Relaxed structures: Ge/In0.375Ga0.625P on GaAs(110)

Each layer is strained to the substrate's lattice, and an alloy is one quasirandom cell.

A superlattice of the two layers (Ga20Ge64In12P32), relaxed in r2SCAN:
128
Lattice="7.9917 0 0 0 11.302 0 0 0 31.7478" pbc="T T T"
Ge 5.993 4.283 0.888
Ge 2.007 9.947 0.914
Ge 7.974 0.046 0.969
Ge 4.013 0.053 0.982
Ge 1.994 4.375 1.033
Ge 4.016 5.749 0.973
Ge 7.968 5.755 1.01
Ge 5.985 9.921 0.959
Ge 0 1.544 2.931
Ge 3.995 1.556 2.938
Ge 1.994 2.973 3.015
Ge 5.997 2.968 2.956
Ge 4.004 7.199 2.957
Ge 7.981 7.197 2.986
Ge 1.996 8.608 2.964
Ge 5.993 8.613 3.009
Ge 0.002 0.134 4.942
Ge 3.992 0.137 4.948
Ge 1.996 4.358 5.016
Ge 5.994 4.359 4.975
Ge 0.001 5.774 4.973
Ge 3.994 5.772 4.951
Ge 1.998 10.016 4.97
Ge 5.992 10.031 4.991
Ge 0.001 1.539 6.95
Ge 3.997 7.195 6.945
Ge 3.993 1.536 6.964
Ge 1.998 2.95 7.003
Ge 5.992 2.95 6.982
Ge 7.989 7.199 6.96
Ge 1.999 8.61 6.979
Ge 5.991 8.614 6.985
Ge 7.99 0.127 8.947
Ge 3.997 5.784 8.942
Ge 3.996 0.128 8.972
Ge 1.998 4.375 8.985
Ge 5.993 4.367 8.988
Ge 7.989 5.783 8.95
Ge 1.997 10.015 8.992
Ge 5.993 10.015 8.992
Ge 0.001 1.546 10.936
Ge 3.998 7.191 10.937
Ge 7.99 7.179 10.95
Ge 3.994 1.551 10.968
Ge 1.995 2.962 10.979
Ge 5.996 2.96 11.006
Ge 1.995 8.598 11.002
Ge 5.996 8.6 10.995
Ge 0.001 0.139 12.926
Ge 3.995 5.785 12.925
Ge 3.994 0.141 12.964
Ge 2.006 4.368 12.982
Ge 5.987 4.369 13.032
Ge 0.002 5.785 12.95
Ge 2 10.03 13.006
Ge 5.991 10.043 12.983
Ge 0.004 1.495 14.937
Ge 2.02 2.865 14.924
Ge 4.005 7.154 14.926
Ge 7.982 7.188 14.935
Ge 5.976 8.575 14.948
Ge 3.995 1.412 15.047
Ge 5.975 2.862 15.006
Ge 2.016 8.567 14.993
P 1.996 4.087 16.903
In 4.023 5.594 16.995
In 7.96 5.591 16.962
P 5.898 9.742 16.997
P 2.097 9.763 17.042
Ga 4.013 11.184 16.991
In 7.979 11.207 16.988
P 5.991 3.991 17.084
P 4.087 1.144 19.008
In 2.032 2.621 18.952
Ga 5.951 2.612 19.035
P 7.99 7.145 18.959
Ga 2.035 8.399 19.013
Ga 5.966 8.394 18.976
P 7.894 1.266 19.118
P 4.01 7.032 19.087
P 5.88 4.062 20.943
P 2.105 4.243 20.878
In 7.949 5.574 20.934
P 1.999 9.817 20.944
P 5.993 9.76 20.927
Ga 4.031 5.583 20.951
Ga 4.031 11.11 20.96
Ga 7.953 11.125 20.965
P 7.895 1.267 22.82
In 2.029 2.648 22.827
P 4.013 7.026 22.824
P 4.085 1.158 22.911
Ga 5.954 2.632 22.868
P 7.985 7.138 22.914
Ga 2.034 8.4 22.87
Ga 5.968 8.389 22.864
P 5.988 3.935 24.862
P 1.99 4.113 24.854
In 4.033 5.563 24.901
In 7.943 5.569 24.893
P 2.109 9.716 24.86
P 5.896 9.666 24.859
Ga 4.036 11.106 24.872
In 7.968 11.123 24.9
P 4.09 1.145 26.84
Ga 5.953 2.627 26.849
In 2.034 2.633 26.869
P 7.987 7.152 26.865
Ga 2.037 8.411 26.855
Ga 5.968 8.401 26.858
P 7.894 1.266 26.987
P 4.016 7.039 26.974
P 5.889 4.064 28.75
P 2.105 4.245 28.789
Ga 4.035 5.576 28.842
In 7.953 5.566 28.83
P 5.995 9.748 28.801
P 1.999 9.81 28.782
Ga 4.035 11.108 28.807
Ga 7.952 11.118 28.849
P 4.086 1.259 30.707
P 7.899 1.285 30.718
Ga 5.974 2.72 30.717
P 4.008 7.034 30.738
Ga 2.02 8.433 30.734
In 2.012 2.73 30.793
P 7.989 7.113 30.84
Ga 5.979 8.425 30.774
